Relaxed crystal structures

NOCl (Pnma), relaxed in r2SCAN+rVV10:
{"group": "Pnma", "cell": {"a": 12.154, "b": 4.85, "c": 3.965}, "sites": [["Cl", "4c", 0.0952, 0.25, 0.2249], ["N", "4c", 0.9081, 0.25, 1.0825], ["O", "4c", 0.8551, 0.25, 0.3087]]}

HClO (P212121), relaxed in r2SCAN+rVV10:
{"group": "P2_12_12_1", "cell": {"a": 4.388, "b": 7.144, "c": 7.059}, "sites": [["O", "4a", 0.0547, 0.2431, 0.0976], ["H", "4a", 0.3645, 0.2468, -0.0188], ["Cl", "4a", 0.0066, 0.0348, 0.215]]}

NSCl (Immm), relaxed in r2SCAN+rVV10:
{"group": "Immm", "cell": {"a": 3.826, "b": 7.784, "c": 9.596}, "sites": [["S", "4g", 0, 0.15, 0], ["N", "4i", 0, 0, 0.1206], ["Cl", "4i", 0, 0, 0.3931]]}

NHCl (P2), relaxed in r2SCAN+rVV10:
{"group": "P2", "cell": {"a": 6.911, "b": 3.798, "c": 7.325, "beta": 100.29}, "sites": [["N", "1a", 0, 0, 0], ["N", "1c", 0.5, 0.4737, 0], ["N", "2e", 0.3306, 0.4779, 1.0019], ["Cl", "2e", 0.2342, 0.5077, 0.6168], ["Cl", "2e", 0.2667, 0.4978, 0.3447], ["H", "2e", 0.1219, 0.1526, 0.9891], ["H", "2e", 0.0358, 0.8451, 0.1153]]}

NHCl (Cm), relaxed in r2SCAN+rVV10:
{"group": "Cm", "cell": {"a": 9.581, "b": 5.903, "c": 7.924, "beta": 113.03}, "sites": [["N", "2a", 0, 0, 0], ["Cl", "2a", 0.132, 0.5, 0.856], ["Cl", "2a", 0.3272, 0, 0.7714], ["H", "2a", -0.1173, 0, -0.0554], ["H", "4b", 1.1026, 0.1461, 0.764], ["H", "2a", 0.0806, 0, 0.5685], ["N", "2a", 0.1283, 0, 0.7092], ["N", "2a", 0.1053, 0, 0.3218], ["N", "2a", 0.0478, 0, 0.167], ["Cl", "2a", 0.4229, 0, 0.1966], ["Cl", "2a", 0.5166, 0, 0.4792]]}

NHCl (P-1), relaxed in r2SCAN+rVV10:
{"group": "P-1", "cell": {"a": 5.459, "b": 7.648, "c": 6.168, "alpha": 72.39, "beta": 55.66, "gamma": 69.06}, "sites": [["N", "2i", 0.0254, -0.0398, 1.0925], ["N", "2i", -0.1532, 0.2276, 0.9269], ["Cl", "2i", 0.8449, 0.384, 0.3746], ["Cl", "2i", 0.3518, 0.2922, 1.1492], ["H", "2i", -0.1155, 0.2838, 1.0345], ["H", "2i", 0.8803, 0.3018, 0.7479]]}

NHCl (P-1), relaxed in r2SCAN+rVV10:
{"group": "P-1", "cell": {"a": 4.308, "b": 7.043, "c": 6.194, "alpha": 109.26, "beta": 95.11, "gamma": 97.45}, "sites": [["N", "2i", 0.1477, 0.0155, 0.015], ["N", "2i", 0.2689, 0.1718, 0.9472], ["Cl", "2i", 0.2735, 0.479, 0.2241], ["Cl", "2i", 0.2533, 0.7766, 0.4622], ["H", "2i", 0.4983, 0.163, 0.9233], ["H", "2i", 0.1302, 0.1922, 0.8157]]}

NHCl (P-1), relaxed in r2SCAN+rVV10:
{"group": "P-1", "cell": {"a": 6.118, "b": 7.544, "c": 3.907, "alpha": 99.73, "beta": 90.06, "gamma": 109.29}, "sites": [["N", "2i", 0.1054, 0.0419, 0.9828], ["N", "2i", 0.1377, 0.2015, 0.843], ["Cl", "2i", 0.2456, 0.4857, 0.2379], ["Cl", "2i", 0.352, 0.7633, 0.5562], ["H", "2i", 0.2843, 0.2314, 0.7092], ["H", "2i", -0.0063, 0.2088, 0.7197]]}

NHCl (P-1), relaxed in r2SCAN+rVV10:
{"group": "P-1", "cell": {"a": 4.414, "b": 9.094, "c": 5.208, "alpha": 82.72, "beta": 68.13, "gamma": 76.63}, "sites": [["N", "2i", 0.3534, 0.0028, 0.0081], ["N", "2i", 0.1951, 0.146, -0.027], ["Cl", "2i", 0.9291, 0.2664, 0.3782], ["Cl", "2i", 0.688, 0.3937, 0.7469], ["H", "2i", 0.342, 0.2231, -0.1288], ["H", "2i", -0.0051, 0.1472, 0.9197]]}

NHCl (P-1), relaxed in rev-vdW-DF2:
{"group": "P-1", "cell": {"a": 4.351, "b": 7.096, "c": 6.288, "alpha": 109.31, "beta": 95.07, "gamma": 96.07}, "sites": [["N", "2i", 0.1467, 0.0138, 0.0135], ["N", "2i", 0.2641, 0.1677, 0.9451], ["Cl", "2i", 0.2715, 0.4747, 0.2201], ["Cl", "2i", 0.2529, 0.7756, 0.4547], ["H", "2i", 0.4931, 0.1564, 0.9197], ["H", "2i", 0.1241, 0.1906, 0.8159]]}
